Relaxed crystal structures

KPb2(CO3)2F (P63/mmc), relaxed in HSE06+D3:
{"group": "P6_3/mmc", "cell": {"a": 5.265, "c": 13.888}, "sites": [["K", "2c", "1/3", "2/3", 0.25], ["Pb", "4f", "1/3", "2/3", 0.5826], ["C", "4e", 0, 0, 0.1063], ["O", "12k", 0.1404, 0.2808, 0.1058], ["F", "2d", "1/3", "2/3", 0.75]]}

K2Mg(CO3)2 (R-3m), relaxed in HSE06+D3:
{"group": "R-3m", "cell": {"a": 5.12, "c": 17.054}, "sites": [["Mg", "3a", 0, 0, 0], ["K", "6c", 0, 0, 0.2099], ["C", "6c", 0, 0, 0.5959], ["O", "18h", 0.189, 0.378, 0.0721]]}

K2Ca(CO3)2 (R-3m), relaxed in HSE06+D3:
{"group": "R-3m", "cell": {"a": 5.348, "c": 17.872}, "sites": [["Ca", "3a", 0, 0, 0], ["K", "6c", 0, 0, 0.2092], ["C", "6c", 0, 0, 0.5875], ["O", "18h", 0.1952, 0.3904, 0.0796]]}

Cs2Mg(CO3)2 (R-3m), relaxed in HSE06+D3:
{"group": "R-3m", "cell": {"a": 5.244, "c": 20.61}, "sites": [["Mg", "3a", 0, 0, 0], ["Cs", "6c", 0, 0, 0.2148], ["C", "6c", 0, 0, 0.6106], ["O", "18h", 0.1921, 0.3842, 0.0577]]}

Na2Mg(CO3)2 (R-3), relaxed in HSE06+D3:
{"group": "R-3", "cell": {"a": 4.893, "c": 16.147}, "sites": [["Mg", "3a", 0, 0, 0], ["Na", "6c", 0, 0, 0.1974], ["C", "6c", 0, 0, 0.5904], ["O", "18f", 0.2613, 0.377, 0.0776]]}

CsNaMg(CO3)2 (R-3), relaxed in HSE06+D3:
{"group": "R-3", "cell": {"a": 5.042, "c": 38.765}, "sites": [["Na", "6c", 0, 0, 0.3489], ["Mg", "6c", 0, 0, 0.7352], ["Cs", "6c", 0, 0, 0.1365], ["C", "6c", 0, 0, 0.0371], ["C", "6c", 0, 0, 0.433], ["O", "18f", 0.2868, 0.1978, 0.0366], ["O", "18f", 0.0413, 0.5097, 0.1007]]}

CsKMg(CO3)2 (R-3m), relaxed in HSE06+D3:
{"group": "R-3m", "cell": {"a": 5.169, "c": 38.263}, "sites": [["K", "6c", 0, 0, 0.3527], ["Mg", "6c", 0, 0, 0.7404], ["Cs", "6c", 0, 0, 0.1393], ["C", "6c", 0, 0, 0.0426], ["C", "6c", 0, 0, 0.4379], ["O", "18h", 0.2864, 0.1432, 0.042], ["O", "18h", 0.0474, 0.5237, 0.1054]]}

BaMg(CO3)2 (R-3c), relaxed in HSE06+D3:
{"group": "R-3c", "cell": {"a": 4.991, "c": 33.379}, "sites": [["Mg", "6b", 0, 0, 0], ["Ba", "6a", 0, 0, 0.25], ["C", "12c", 0, 0, 0.3694], ["O", "36f", 0.2328, 0.3761, 0.037]]}

Cs2Ba2Mg3(CO3)6 (R-3), relaxed in HSE06+D3:
{"group": "R-3", "cell": {"a": 5.059, "c": 55.362}, "sites": [["Mg", "3a", 0, 0, 0], ["Mg", "6c", 0, 0, 0.7652], ["Ba", "6c", 0, 0, 0.3832], ["Cs", "6c", 0, 0, 0.1458], ["C", "6c", 0, 0, 0.688], ["C", "6c", 0, 0, 0.0769], ["C", "6c", 0, 0, 0.4536], ["O", "18f", 0.7623, 0.6199, 0.0219], ["O", "18f", 0.2912, 0.1384, 0.0762], ["O", "18f", 0.0419, 0.5225, 0.121]]}

Rb2Ca2Mg3(CO3)6 (R-3), relaxed in HSE06+D3:
{"group": "R-3", "cell": {"a": 4.928, "c": 50.289}, "sites": [["Mg", "3a", 0, 0, 0], ["Mg", "6c", 0, 0, 0.7685], ["Ca", "6c", 0, 0, 0.3843], ["Rb", "6c", 0, 0, 0.1518], ["C", "6c", 0, 0, 0.69], ["C", "6c", 0, 0, 0.0785], ["C", "6c", 0, 0, 0.4601], ["O", "18f", 0.7026, 0.6094, 0.0237], ["O", "18f", 0.2757, 0.2402, 0.0782], ["O", "18f", 0.0357, 0.5008, 0.1275]]}

Cs2BaMg2(CO3)4 (P-3m1), relaxed in HSE06+D3:
{"group": "P-3m1", "cell": {"a": 5.097, "c": 12.796}, "sites": [["Cs", "2d", "1/3", "2/3", 0.4126], ["Ba", "1a", 0, 0, 0], ["Mg", "2d", "1/3", "2/3", 0.7893], ["C", "2c", 0, 0, 0.304], ["C", "2d", "1/3", "2/3", 0.1178], ["O", "6i", 0.1448, 0.8552, 0.6931], ["O", "6i", 0.4781, 0.5219, 0.1151]]}

Cs2Ba2Mg3(CO3)6 (R-3), relaxed in r2SCAN:
{"group": "R-3", "cell": {"a": 5.084, "c": 57.118}, "sites": [["Mg", "3a", 0, 0, 0], ["Mg", "6c", 0, 0, 0.7628], ["Ba", "6c", 0, 0, 0.3819], ["Cs", "6c", 0, 0, 0.1428], ["C", "6c", 0, 0, 0.6875], ["C", "6c", 0, 0, 0.075], ["C", "6c", 0, 0, 0.4506], ["O", "18f", 0.7705, 0.6216, 0.0214], ["O", "18f", 0.2916, 0.1406, 0.0744], ["O", "18f", 0.0416, 0.522, 0.1179]]}
